Relaxed crystal structures

Ge2TeSe (R-3m), relaxed in HSE06+D3:
{"group": "R-3m", "cell": {"a": 4.027, "c": 19.643}, "sites": [["Ge", "6c", 0, 0, 0.2446], ["Te", "3a", 0, 0, 0], ["Se", "3b", 0, 0, 0.5]]}

Ge2TeSe (R3m), relaxed in HSE06+D3:
{"group": "R3m", "cell": {"a": 4.016, "c": 21.342}, "sites": [["Te", "3a", 0, 0, 0], ["Ge", "3a", 0, 0, 0.2328], ["Se", "3a", 0, 0, 0.5081], ["Ge", "3a", 0, 0, 0.7385]]}

GeSiSe3 (P21/c), relaxed in HSE06+D3:
{"group": "P2_1/c", "cell": {"a": 7.616, "b": 10.237, "c": 6.891, "beta": 115.91}, "sites": [["Ge", "4e", 0.2576, 0.513, 0.7124], ["Si", "4e", 0.2809, 0.3016, 0.1175], ["Se", "4e", 0.2472, 0.5178, 0.0634], ["Se", "4e", 0.0146, 0.1797, 0.0692], ["Se", "4e", 0.4785, 0.2943, 0.4858]]}

Ge3As2Se6 (R-3m), relaxed in HSE06+D3:
{"group": "R-3m", "cell": {"a": 3.815, "c": 55.918}, "sites": [["Ge", "3a", 0, 0, 0], ["Ge", "6c", 0, 0, 0.2746], ["As", "6c", 0, 0, 0.4514], ["Se", "6c", 0, 0, 0.0873], ["Se", "6c", 0, 0, 0.1906], ["Se", "6c", 0, 0, 0.3625]]}

Ge3Se2S (C2/m), relaxed in HSE06+D3:
{"group": "C2/m", "cell": {"a": 6.676, "b": 11.57, "c": 6.685, "beta": 109.44}, "sites": [["Ge", "4i", 0.2414, 0, 0.7439], ["Ge", "8j", 0.2493, 0.1701, 0.2575], ["Se", "2a", 0, 0, 0], ["Se", "2d", 0, 0.5, 0.5], ["Se", "4g", 0, 0.3357, 0], ["S", "4h", 0, 0.1674, 0.5]]}

Ge3Se2S (Pnma), relaxed in HSE06+D3:
{"group": "Pnma", "cell": {"a": 10.793, "b": 11.222, "c": 4.479}, "sites": [["Ge", "4c", 0.1251, 0.25, 0.1129], ["Ge", "8d", 0.1237, 0.5898, 0.1314], ["S", "4c", 0.8448, 0.25, 0.5104], ["Se", "8d", 0.8539, 0.5826, 0.5022]]}
